Relaxed structures from a DFT study of the Σ3 (111)[1-10] symmetric tilt grain boundary in L12 Al3Sc

They can include metastable forms and reference structures, such as a clean host or a free molecule. Learned potentials proposed many of the starting structures, and made any amorphous part.

One form of the boundary (Al3Sc), relaxed in r2SCAN:
{"group": "P6_3/mmc", "cell": {"a": 5.779, "c": 23.491}, "sites": [["Al", "6h", 0.175, 0.3501, 0.25], ["Al", "12k", 0.0001, 0.5001, 0.6503], ["Al", "12k", 0.1665, 0.333, 0.5502], ["Sc", "2d", "1/3", "2/3", 0.75], ["Sc", "4e", 0, 0, 0.151], ["Sc", "4f", "1/3", "2/3", 0.0506]]}

The cleaved cell (30 Al and 10 Sc atoms), relaxed in r2SCAN:
40
Lattice="5.7793 0 0 2.8897 5.0051 0 0 0 36.491" pbc="T T F"
Al 2.887 0.035 7.524
Al 1.467 2.494 7.524
Al 4.307 2.494 7.524
Sc 5.777 0.006 7.697
Al 1.463 0.852 9.978
Al 4.311 0.852 9.978
Al 2.887 3.319 9.978
Sc 5.777 3.343 10.037
Sc 2.887 1.674 12.379
Al 5.777 1.668 12.368
Al 4.327 4.18 12.368
Al 7.227 4.18 12.368
Al 2.887 0.003 14.72
Sc 5.777 0.006 14.747
Al 4.335 2.51 14.72
Al 7.219 2.51 14.72
Al 1.518 0.884 17.061
Al 4.257 0.884 17.061
Al 2.887 3.256 17.061
Sc 5.777 3.343 17.074
Al 2.887 0.008 19.411
Sc 5.777 0.006 19.381
Al 4.33 2.507 19.411
Al 7.223 2.507 19.411
Sc 2.887 1.674 21.74
Al 5.777 1.675 21.767
Al 4.333 4.177 21.767
Al 7.221 4.177 21.767
Al 1.448 0.843 24.124
Al 4.326 0.843 24.124
Al 2.887 3.336 24.124
Sc 5.777 3.343 24.13
Sc 5.777 0.006 26.449
Al 4.354 2.521 26.515
Al 7.199 2.521 26.515
Al 5.777 4.985 26.515
Sc 2.887 1.674 28.8
Al 5.777 1.703 28.967
Al 4.357 4.162 28.967
Al 7.197 4.162 28.967

The cleaved cell (30 Al and 10 Sc atoms), relaxed in r2SCAN:
40
Lattice="5.7793 0 0 2.8897 5.0051 0 0 0 36.491" pbc="T T F"
Al 1.425 0.83 7.53
Al 4.35 0.83 7.53
Al 2.887 3.363 7.53
Sc 5.777 3.343 7.688
Al 5.777 1.646 9.979
Al 4.307 4.191 9.979
Al 7.246 4.191 9.979
Sc 2.887 1.674 10.064
Al 2.887 0.005 12.373
Sc 5.777 0.006 12.382
Al 4.333 2.509 12.373
Al 7.221 2.509 12.373
Al 1.509 0.879 14.716
Al 4.265 0.879 14.716
Al 2.887 3.266 14.716
Sc 5.777 3.343 14.734
Al 2.887 0.008 17.067
Sc 5.777 0.006 17.055
Al 4.331 2.508 17.067
Al 7.223 2.508 17.067
Sc 2.887 1.674 19.407
Al 5.777 1.67 19.426
Al 4.329 4.179 19.426
Al 7.225 4.179 19.426
Al 1.44 0.839 21.782
Al 4.334 0.839 21.782
Al 2.887 3.345 21.782
Sc 5.777 3.343 21.801
Sc 5.777 0.006 24.143
Al 4.343 2.515 24.159
Al 7.211 2.515 24.159
Al 5.777 4.998 24.159
Sc 2.887 1.674 26.464
Al 5.777 1.77 26.511
Al 4.414 4.129 26.511
Al 7.139 4.129 26.511
Sc 5.777 0.006 28.73
Al 4.353 2.521 28.961
Al 7.2 2.521 28.961
Al 5.777 4.987 28.961
